Relaxed structures from a DFT study of CH3C(C)O adsorbed on Ru(10-15)

They can include metastable forms and reference structures, such as a clean host or a free molecule. Learned potentials proposed many of the starting structures, and made any amorphous part.

A slab (C3H3ORu80), relaxed in rev-vdW-DF2 with the first 40 atoms held:
87
Lattice="12.5651 0 0 -1.1695 10.7792 0 0 0 22.5" pbc="T T F"
Ru 6.883 0.747 6
Ru 6.591 3.442 6
Ru 6.299 6.136 6
Ru 6.006 8.831 6
Ru 0.308 0.034 6.134
Ru 0.016 2.728 6.134
Ru -0.276 5.423 6.134
Ru -0.569 8.118 6.134
Ru 4.544 1.856 6.804
Ru 4.252 4.551 6.804
Ru 3.96 7.246 6.804
Ru 3.667 9.941 6.804
Ru 10.535 1.143 6.937
Ru 10.242 3.838 6.937
Ru 9.95 6.533 6.937
Ru 9.657 9.227 6.937
Ru 2.498 0.271 7.607
Ru 2.205 2.966 7.607
Ru 1.913 5.661 7.607
Ru 1.621 8.355 7.607
Ru 8.196 2.252 7.741
Ru 7.903 4.947 7.741
Ru 7.611 7.642 7.741
Ru 7.318 10.337 7.741
Ru 0.159 1.381 8.411
Ru -0.134 4.075 8.411
Ru -0.426 6.77 8.411
Ru -0.718 9.465 8.411
Ru 6.149 0.667 8.544
Ru 5.857 3.362 8.544
Ru 5.564 6.057 8.544
Ru 5.272 8.752 8.544
Ru 10.385 2.49 9.214
Ru 10.092 5.185 9.214
Ru 9.8 7.88 9.214
Ru 9.508 10.574 9.214
Ru 3.81 1.777 9.348
Ru 3.518 4.471 9.348
Ru 3.225 7.166 9.348
Ru 2.933 9.861 9.348
Ru 8.357 0.91 10.026
Ru 8.039 3.605 9.997
Ru 7.766 6.29 10.019
Ru 7.469 8.99 10.007
Ru 1.766 0.193 10.116
Ru 1.476 2.883 10.111
Ru 1.183 5.586 10.105
Ru 0.89 8.275 10.114
Ru 6.005 2.02 10.796
Ru 5.708 4.71 10.795
Ru 5.41 7.414 10.794
Ru 5.117 10.09 10.797
Ru 11.701 3.99 10.946
Ru 11.089 9.38 10.932
Ru 11.97 1.311 10.951
Ru 11.386 6.676 10.956
Ru 3.932 0.417 11.638
Ru 3.631 3.116 11.638
Ru 3.34 5.825 11.644
Ru 3.058 8.518 11.633
Ru 9.04 7.792 11.739
Ru 8.746 10.482 11.744
Ru 9.651 2.365 11.764
Ru 9.361 5.144 11.786
Ru 1.576 1.539 12.335
Ru 1.338 4.245 12.306
Ru 0.994 6.918 12.329
Ru 0.692 9.623 12.321
Ru 7.53 0.785 12.473
Ru 6.934 6.242 12.476
Ru 6.678 8.906 12.472
Ru 7.188 3.504 12.583
Ru 11.975 2.651 13.138
Ru 11.675 5.361 13.118
Ru 11.31 8.06 13.086
Ru 11.017 10.718 13.081
Ru 5.296 1.93 13.232
C 9.064 3.728 13.222
Ru 5.007 4.639 13.233
Ru 4.722 7.332 13.232
Ru 4.436 10.02 13.235
C 9.872 3.307 14.318
O 11.009 3.98 14.586
H 8.655 1.68 15.026
C 9.402 2.389 15.406
H 10.247 1.842 15.847
H 8.932 2.998 16.199

A slab (C3H3ORu80), relaxed in rev-vdW-DF2 with the first 40 atoms held:
87
Lattice="12.5651 0 0 -1.1695 10.7792 0 0 0 22.5" pbc="T T F"
Ru 6.883 0.747 6
Ru 6.591 3.442 6
Ru 6.299 6.136 6
Ru 6.006 8.831 6
Ru 0.308 0.034 6.134
Ru 0.016 2.728 6.134
Ru -0.276 5.423 6.134
Ru -0.569 8.118 6.134
Ru 4.544 1.856 6.804
Ru 4.252 4.551 6.804
Ru 3.96 7.246 6.804
Ru 3.667 9.941 6.804
Ru 10.535 1.143 6.937
Ru 10.242 3.838 6.937
Ru 9.95 6.533 6.937
Ru 9.657 9.227 6.937
Ru 2.498 0.271 7.607
Ru 2.205 2.966 7.607
Ru 1.913 5.661 7.607
Ru 1.621 8.355 7.607
Ru 8.196 2.252 7.741
Ru 7.903 4.947 7.741
Ru 7.611 7.642 7.741
Ru 7.318 10.337 7.741
Ru 0.159 1.381 8.411
Ru -0.134 4.075 8.411
Ru -0.426 6.77 8.411
Ru -0.718 9.465 8.411
Ru 6.149 0.667 8.544
Ru 5.857 3.362 8.544
Ru 5.564 6.057 8.544
Ru 5.272 8.752 8.544
Ru 10.385 2.49 9.214
Ru 10.092 5.185 9.214
Ru 9.8 7.88 9.214
Ru 9.508 10.574 9.214
Ru 3.81 1.777 9.348
Ru 3.518 4.471 9.348
Ru 3.225 7.166 9.348
Ru 2.933 9.861 9.348
Ru 8.347 0.904 10.01
Ru 8.06 3.601 10.011
Ru 7.761 6.297 10.01
Ru 7.459 8.989 10.014
Ru 1.772 0.195 10.116
Ru 1.474 2.89 10.11
Ru 1.182 5.576 10.109
Ru 0.892 8.273 10.117
Ru 6.003 2.021 10.796
Ru 5.711 4.706 10.797
Ru 5.411 7.4 10.796
Ru 5.117 10.103 10.796
Ru 11.978 1.294 10.941
Ru 11.67 3.993 10.945
Ru 11.392 6.695 10.942
Ru 11.11 9.385 10.911
Ru 3.634 3.124 11.636
Ru 3.342 5.816 11.648
Ru 3.045 8.514 11.637
Ru 3.925 0.418 11.654
Ru 9.629 2.402 11.742
Ru 9.334 5.108 11.742
Ru 9.052 7.804 11.76
Ru 8.763 10.489 11.757
Ru 1.614 1.559 12.318
Ru 1.269 4.228 12.329
Ru 1.031 6.902 12.32
Ru 0.699 9.619 12.327
Ru 7.529 0.842 12.468
Ru 7.266 3.517 12.473
Ru 6.948 6.186 12.47
Ru 6.658 8.903 12.508
Ru 11.915 2.634 13.083
Ru 11.613 5.371 13.083
Ru 11.294 8.056 13.094
Ru 11.003 10.723 13.095
Ru 5.312 1.942 13.226
Ru 5.022 4.633 13.228
Ru 4.698 7.308 13.231
Ru 4.403 10.039 13.233
C 9.531 9.212 13.389
O 7.438 8.992 14.472
C 8.704 9.12 14.566
H 10.356 9.351 15.939
C 9.276 9.159 15.953
H 9.083 8.195 16.45
H 8.765 9.938 16.54

A slab (C3H3ORu80), relaxed in rev-vdW-DF2 with the first 40 atoms held:
87
Lattice="12.5651 0 0 -1.1695 10.7792 0 0 0 22.5" pbc="T T F"
Ru 6.883 0.747 6
Ru 6.591 3.442 6
Ru 6.299 6.136 6
Ru 6.006 8.831 6
Ru 0.308 0.034 6.134
Ru 0.016 2.728 6.134
Ru -0.276 5.423 6.134
Ru -0.569 8.118 6.134
Ru 4.544 1.856 6.804
Ru 4.252 4.551 6.804
Ru 3.96 7.246 6.804
Ru 3.667 9.941 6.804
Ru 10.535 1.143 6.937
Ru 10.242 3.838 6.937
Ru 9.95 6.533 6.937
Ru 9.657 9.227 6.937
Ru 2.498 0.271 7.607
Ru 2.205 2.966 7.607
Ru 1.913 5.661 7.607
Ru 1.621 8.355 7.607
Ru 8.196 2.252 7.741
Ru 7.903 4.947 7.741
Ru 7.611 7.642 7.741
Ru 7.318 10.337 7.741
Ru 0.159 1.381 8.411
Ru -0.134 4.075 8.411
Ru -0.426 6.77 8.411
Ru -0.718 9.465 8.411
Ru 6.149 0.667 8.544
Ru 5.857 3.362 8.544
Ru 5.564 6.057 8.544
Ru 5.272 8.752 8.544
Ru 10.385 2.49 9.214
Ru 10.092 5.185 9.214
Ru 9.8 7.88 9.214
Ru 9.508 10.574 9.214
Ru 3.81 1.777 9.348
Ru 3.518 4.471 9.348
Ru 3.225 7.166 9.348
Ru 2.933 9.861 9.348
Ru 8.343 0.904 10.011
Ru 8.056 3.603 10.008
Ru 7.768 6.294 10.002
Ru 7.473 8.991 10.002
Ru 1.753 0.188 10.102
Ru 1.482 2.891 10.119
Ru 1.184 5.582 10.118
Ru 0.895 8.279 10.113
Ru 5.977 2.014 10.811
Ru 5.706 4.708 10.797
Ru 5.413 7.402 10.794
Ru 5.112 10.101 10.802
Ru 11.965 1.304 10.93
Ru 11.673 3.994 10.933
Ru 11.382 6.688 10.935
Ru 11.097 9.384 10.933
Ru 3.649 3.135 11.64
Ru 3.065 8.495 11.642
Ru 3.968 0.436 11.675
Ru 9.616 2.413 11.743
Ru 9.348 5.114 11.737
Ru 3.335 5.814 11.651
Ru 9.044 7.795 11.741
Ru 8.732 10.485 11.757
Ru 1.281 4.228 12.326
Ru 0.995 6.934 12.328
Ru 1.535 1.585 12.375
Ru 0.667 9.559 12.413
Ru 7.555 0.823 12.471
Ru 7.26 3.513 12.469
Ru 6.975 6.205 12.462
Ru 6.678 8.908 12.463
Ru 11.864 2.66 13.079
Ru 11.606 5.352 13.081
Ru 11.29 8.038 13.082
Ru 10.901 10.728 13.081
Ru 5.039 4.665 13.23
Ru 4.747 7.317 13.228
Ru 5.37 1.967 13.307
Ru 4.499 9.977 13.253
C 2.786 0.28 13.362
C 3.045 0.815 14.656
O 4.092 1.557 14.846
H 0.152 10.71 15.588
C 2.21 0.513 15.862
H 1.911 1.448 16.359
H 1.644 10.712 16.58

A slab (C3H3ORu80), relaxed in rev-vdW-DF2 with the first 40 atoms held:
87
Lattice="12.5651 0 0 -1.1695 10.7792 0 0 0 22.5" pbc="T T F"
Ru 6.883 0.747 6
Ru 6.591 3.442 6
Ru 6.299 6.136 6
Ru 6.006 8.831 6
Ru 0.308 0.034 6.134
Ru 0.016 2.728 6.134
Ru -0.276 5.423 6.134
Ru -0.569 8.118 6.134
Ru 4.544 1.856 6.804
Ru 4.252 4.551 6.804
Ru 3.96 7.246 6.804
Ru 3.667 9.941 6.804
Ru 10.535 1.143 6.937
Ru 10.242 3.838 6.937
Ru 9.95 6.533 6.937
Ru 9.657 9.227 6.937
Ru 2.498 0.271 7.607
Ru 2.205 2.966 7.607
Ru 1.913 5.661 7.607
Ru 1.621 8.355 7.607
Ru 8.196 2.252 7.741
Ru 7.903 4.947 7.741
Ru 7.611 7.642 7.741
Ru 7.318 10.337 7.741
Ru 0.159 1.381 8.411
Ru -0.134 4.075 8.411
Ru -0.426 6.77 8.411
Ru -0.718 9.465 8.411
Ru 6.149 0.667 8.544
Ru 5.857 3.362 8.544
Ru 5.564 6.057 8.544
Ru 5.272 8.752 8.544
Ru 10.385 2.49 9.214
Ru 10.092 5.185 9.214
Ru 9.8 7.88 9.214
Ru 9.508 10.574 9.214
Ru 3.81 1.777 9.348
Ru 3.518 4.471 9.348
Ru 3.225 7.166 9.348
Ru 2.933 9.861 9.348
Ru 8.345 0.91 10.009
Ru 8.049 3.602 10.015
Ru 7.765 6.303 10.003
Ru 7.473 8.991 10.007
Ru 1.771 0.186 10.118
Ru 1.456 2.886 10.107
Ru 1.189 5.57 10.134
Ru 0.893 8.273 10.117
Ru 5.982 2.011 10.822
Ru 5.706 4.725 10.803
Ru 5.418 7.409 10.79
Ru 5.126 10.107 10.795
Ru 11.961 1.297 10.92
Ru 11.69 3.991 10.935
Ru 11.386 6.686 10.936
Ru 11.087 9.379 10.935
Ru 3.928 0.413 11.632
Ru 3.679 3.127 11.604
Ru 3.353 5.827 11.645
Ru 9.056 7.806 11.734
Ru 3.042 8.514 11.653
Ru 8.744 10.488 11.742
Ru 9.596 2.408 11.765
Ru 9.321 5.112 11.75
Ru 0.992 6.913 12.334
Ru 0.698 9.61 12.329
Ru 1.541 1.458 12.382
Ru 1.287 4.24 12.437
Ru 7.549 0.828 12.477
Ru 7.295 3.529 12.465
Ru 6.977 6.215 12.47
Ru 6.673 8.915 12.467
Ru 11.762 2.628 13.082
Ru 11.595 5.338 13.075
Ru 11.315 8.04 13.082
Ru 11.002 10.739 13.075
Ru 4.739 7.35 13.219
Ru 4.435 10.04 13.219
Ru 5.288 1.915 13.323
C 2.613 2.869 13.336
Ru 5.028 4.762 13.272
C 3.446 2.58 14.484
O 4.544 3.367 14.721
H 2.39 0.917 15.331
C 2.99 1.775 15.662
H 3.849 1.422 16.249
H 2.362 2.406 16.316
